Relaxed surfaces of BeZnSi2As4 (I-4)

Miller indices refer to the conventional cell with roughly a = 5.5 Å, c = 10.8 Å. A slab's termination, or an adsorbate's site, needn't be the most stable one. Unless it was free, the lattice is the bulk crystal's, which may come from another functional.

A (100) slab with CO added as an adsorbate (12 As, 3 Be, 1 C, 1 O, 6 Si and 3 Zn atoms), relaxed in RPBE with the first 14 atoms held:
26
Lattice="5.557 0 0 0 11.0031 0 0 0 22.2998" pbc="T T F"
As 1.968 1.682 5.775
As 3.766 3.557 5.823
Si 0.034 2.627 7.159
Si 3.051 10.941 7.246
Zn 4.794 9.146 7.303
Be 3.092 4.957 7.462
As 1.277 4.269 8.432
As 4.11 6.841 8.36
As 1.395 9.682 8.545
As 4.335 1.299 8.706
Zn 2.778 2.836 9.9
Si 0 5.659 9.9
Si 2.778 8.154 9.9
Be 0 10.904 9.9
As 1.216 1.314 11.09
As 4.154 9.687 11.248
As 4.237 4.262 11.355
As 1.433 6.868 11.432
Zn 0.763 9.164 12.461
Si 2.506 10.952 12.543
Si 5.534 2.654 12.632
Be 2.647 5.217 12.621
C 3.472 6.113 13.854
As 3.614 1.669 14.017
As 1.795 3.508 14.052
O 4.052 6.602 14.716

A (100) slab with CO added as an adsorbate (12 As, 3 Be, 1 C, 1 O, 6 Si and 3 Zn atoms), relaxed in RPBE with the first 14 atoms held:
26
Lattice="5.557 0 0 0 11.0031 0 0 0 22.2998" pbc="T T F"
As 1.968 1.682 5.775
As 3.766 3.557 5.823
Si 0.034 2.627 7.159
Si 3.051 10.941 7.246
Zn 4.794 9.146 7.303
Be 3.092 4.957 7.462
As 1.277 4.269 8.432
As 4.11 6.841 8.36
As 1.395 9.682 8.545
As 4.335 1.299 8.706
Zn 2.778 2.836 9.9
Si 0 5.659 9.9
Si 2.778 8.154 9.9
Be 0 10.904 9.9
As 1.215 1.287 11.081
As 4.181 9.674 11.247
As 4.28 4.267 11.37
As 1.453 6.844 11.439
Be 2.452 4.941 12.328
Si 2.469 10.884 12.524
Si 5.508 2.605 12.631
Zn 0.704 9.04 12.643
As 3.567 1.646 13.995
As 1.779 3.531 13.967
C 0.076 8.553 14.624
O 5.37 8.603 15.735

A (100) slab (12 As, 3 Be, 6 Si and 3 Zn atoms), relaxed in RPBE with the first 14 atoms held:
24
Lattice="5.557 0 0 0 11.0031 0 0 0 22.2998" pbc="T T F"
As 1.968 1.682 5.775
As 3.766 3.557 5.823
Si 0.034 2.627 7.159
Si 3.051 10.941 7.246
Zn 4.794 9.146 7.303
Be 3.092 4.957 7.462
As 1.277 4.269 8.432
As 4.11 6.841 8.36
As 1.395 9.682 8.545
As 4.335 1.299 8.706
Zn 2.778 2.836 9.9
Si 0 5.659 9.9
Si 2.778 8.154 9.9
Be 0 10.904 9.9
As 1.217 1.303 11.092
As 4.161 9.683 11.254
As 4.28 4.265 11.367
As 1.452 6.838 11.439
Be 2.467 4.95 12.352
Zn 0.763 9.144 12.483
Si 5.522 2.627 12.643
Si 2.504 10.944 12.552
As 3.59 1.679 14.022
As 1.789 3.55 13.991
